Relaxed crystal structures

Ac2AgGa7 (P-4m2), relaxed in r2SCAN:
{"group": "P-4m2", "cell": {"a": 4.512, "c": 10.58}, "sites": [["Ac", "2g", 0, 0.5, 0.2499], ["Ag", "1a", 0, 0, 0], ["Ga", "1b", 0.5, 0.5, 0], ["Ga", "1c", 0.5, 0.5, 0.5], ["Ga", "1d", 0, 0, 0.5], ["Ga", "2g", 0, 0.5, 0.6292], ["Ga", "2g", 0, 0.5, 0.8687]]}

Ba2In3Ga5 (P-4m2), relaxed in r2SCAN:
{"group": "P-4m2", "cell": {"a": 4.733, "c": 11.198}, "sites": [["Ba", "2g", 0, 0.5, 0.2557], ["In", "1a", 0, 0, 0], ["In", "1b", 0.5, 0.5, 0], ["In", "1c", 0.5, 0.5, 0.5], ["Ga", "1d", 0, 0, 0.5], ["Ga", "2g", 0, 0.5, 0.6299], ["Ga", "2g", 0, 0.5, 0.8585]]}

Ac2HgCdGa6 (P-4m2), relaxed in PBEsol:
{"group": "P-4m2", "cell": {"a": 4.547, "c": 10.622}, "sites": [["Ac", "2g", 0, 0.5, 0.2484], ["Hg", "1a", 0, 0, 0], ["Ga", "1b", 0.5, 0.5, 0], ["Cd", "1c", 0.5, 0.5, 0.5], ["Ga", "1d", 0, 0, 0.5], ["Ga", "2g", 0, 0.5, 0.6336], ["Ga", "2g", 0, 0.5, 0.8674]]}

Ac2HgCdIn2Ga4 (P-4m2), relaxed in r2SCAN:
{"group": "P-4m2", "cell": {"a": 4.658, "c": 11.144}, "sites": [["Ac", "2g", 0, 0.5, 0.2471], ["Hg", "1a", 0, 0, 0], ["In", "1b", 0.5, 0.5, 0], ["Cd", "1c", 0.5, 0.5, 0.5], ["In", "1d", 0, 0, 0.5], ["Ga", "2g", 0, 0.5, 0.6394], ["Ga", "2g", 0, 0.5, 0.8622]]}

Ac2Hg3Ga5 (P-4m2), relaxed in r2SCAN:
{"group": "P-4m2", "cell": {"a": 4.626, "c": 10.85}, "sites": [["Ac", "2g", 0, 0.5, 0.2534], ["Hg", "1a", 0, 0, 0], ["Hg", "1b", 0.5, 0.5, 0], ["Hg", "1c", 0.5, 0.5, 0.5], ["Ga", "1d", 0, 0, 0.5], ["Ga", "2g", 0, 0.5, 0.6312], ["Ga", "2g", 0, 0.5, 0.8615]]}

Ac2Hg3Ga4Sn (P-4m2), relaxed in r2SCAN:
{"group": "P-4m2", "cell": {"a": 4.748, "c": 10.762}, "sites": [["Ac", "2g", 0, 0.5, 0.2419], ["Hg", "1a", 0, 0, 0], ["Hg", "1b", 0.5, 0.5, 0], ["Hg", "1c", 0.5, 0.5, 0.5], ["Sn", "1d", 0, 0, 0.5], ["Ga", "2g", 0, 0.5, 0.6389], ["Ga", "2g", 0, 0.5, 0.868]]}

Ac2Hg2TlGa5 (P-4m2), relaxed in PBEsol:
{"group": "P-4m2", "cell": {"a": 4.635, "c": 10.712}, "sites": [["Ac", "2g", 0, 0.5, 0.2418], ["Hg", "1a", 0, 0, 0], ["Ga", "1b", 0.5, 0.5, 0], ["Hg", "1c", 0.5, 0.5, 0.5], ["Tl", "1d", 0, 0, 0.5], ["Ga", "2g", 0, 0.5, 0.6444], ["Ga", "2g", 0, 0.5, 0.8742]]}

Ac2Hg2TlGa5 (P-4m2), relaxed in r2SCAN:
{"group": "P-4m2", "cell": {"a": 4.69, "c": 10.794}, "sites": [["Ac", "2g", 0, 0.5, 0.2411], ["Hg", "1a", 0, 0, 0], ["Ga", "1b", 0.5, 0.5, 0], ["Hg", "1c", 0.5, 0.5, 0.5], ["Tl", "1d", 0, 0, 0.5], ["Ga", "2g", 0, 0.5, 0.6447], ["Ga", "2g", 0, 0.5, 0.8742]]}

Ac2Hg2InGa5 (P-4m2), relaxed in r2SCAN:
{"group": "P-4m2", "cell": {"a": 4.653, "c": 10.825}, "sites": [["Ac", "2g", 0, 0.5, 0.2422], ["Hg", "1a", 0, 0, 0], ["Ga", "1b", 0.5, 0.5, 0], ["Hg", "1c", 0.5, 0.5, 0.5], ["In", "1d", 0, 0, 0.5], ["Ga", "2g", 0, 0.5, 0.643], ["Ga", "2g", 0, 0.5, 0.8727]]}

Ac2Hg2InGa5 (P-4m2), relaxed in PBEsol:
{"group": "P-4m2", "cell": {"a": 4.603, "c": 10.757}, "sites": [["Ac", "2g", 0, 0.5, 0.2481], ["Hg", "1a", 0, 0, 0], ["Hg", "1b", 0.5, 0.5, 0], ["Ga", "1c", 0.5, 0.5, 0.5], ["In", "1d", 0, 0, 0.5], ["Ga", "2g", 0, 0.5, 0.6342], ["Ga", "2g", 0, 0.5, 0.8634]]}
